Relaxed point defects in Sc2C (P-3m1)

Each is one defect in a periodic cell, named by the atoms that it adds and removes. Nearby atoms may have rearranged, and its site needn't be the most stable one. Unless it was free, the lattice is the bulk crystal's, which may come from another functional.

Ca in place of one Sc atom (C18CaSc35, net moment 1.3 μB), relaxed in r2SCAN:
54
Lattice="5.0069 -8.6723 0 -10.0139 0 0 -15.0208 8.6723 -11.2229" pbc="T T T"
C -13.334 0.01 -11.218
Sc -16.664 1.955 -10.035
Sc -13.374 1.96 -10.045
Sc -21.719 4.83 -10.03
Sc -18.322 4.827 -10.035
Sc -15.014 4.822 -10.038
Sc -23.366 7.684 -10.03
Sc -20.025 7.71 -10.002
Sc -16.673 7.673 -10.045
Ca -10.004 1.933 -9.753
Sc -13.358 -1.924 -6.825
Sc -10.007 -1.915 -6.83
Sc -6.669 -1.923 -6.829
Sc -15.021 0.957 -6.825
Sc -11.689 0.96 -6.767
Sc -8.327 0.956 -6.775
Sc -16.696 3.851 -6.834
Sc -13.338 3.854 -6.83
Sc -10.012 3.873 -6.775
C -11.683 -2.888 -5.626
C -8.341 -2.888 -5.62
C -5.004 -2.886 -5.593
C -13.352 0 -5.603
C -10.012 -0.003 -5.581
C -6.67 0 -5.593
C -15.018 2.889 -5.626
C -11.685 2.894 -5.581
C -8.337 2.895 -5.58
Sc -10.012 -3.853 -4.394
Sc -6.681 -3.843 -4.363
Sc -3.326 -3.843 -4.365
Sc -11.685 -0.977 -4.366
Sc -8.337 -0.974 -4.363
Sc -5.004 -0.962 -4.357
Sc -13.365 1.932 -4.366
Sc -6.66 1.932 -4.365
Sc -10.009 1.93 -4.348
Sc -8.347 -4.806 -1.274
Sc -1.653 -4.809 -1.274
Sc -10.005 -1.935 -1.274
Sc -3.352 -7.694 -1.206
Sc 3.363 -7.694 -1.207
Sc -5.001 -4.838 -1.206
Sc -6.662 -1.92 -1.245
Sc -3.34 -1.919 -1.247
Sc -5.001 0.958 -1.247
C -3.253 -5.733 -0.061
C 3.262 -5.734 -0.055
C 0.004 -0.09 -0.055
C -1.667 -8.663 0.001
C 0.006 -5.775 -0.029
C -8.34 -2.888 -0.026
C -4.998 -2.894 0.001
C -1.66 -2.889 -0.029
